Relaxed crystal structures

Hf6CN (P-31c), relaxed in r2SCAN:
{"group": "P-31c", "cell": {"a": 5.6, "c": 10.431}, "sites": [["Hf", "12i", 0.0117, 0.3325, 0.1238], ["C", "2c", "1/3", "2/3", 0.25], ["N", "2b", 0, 0, 0]]}
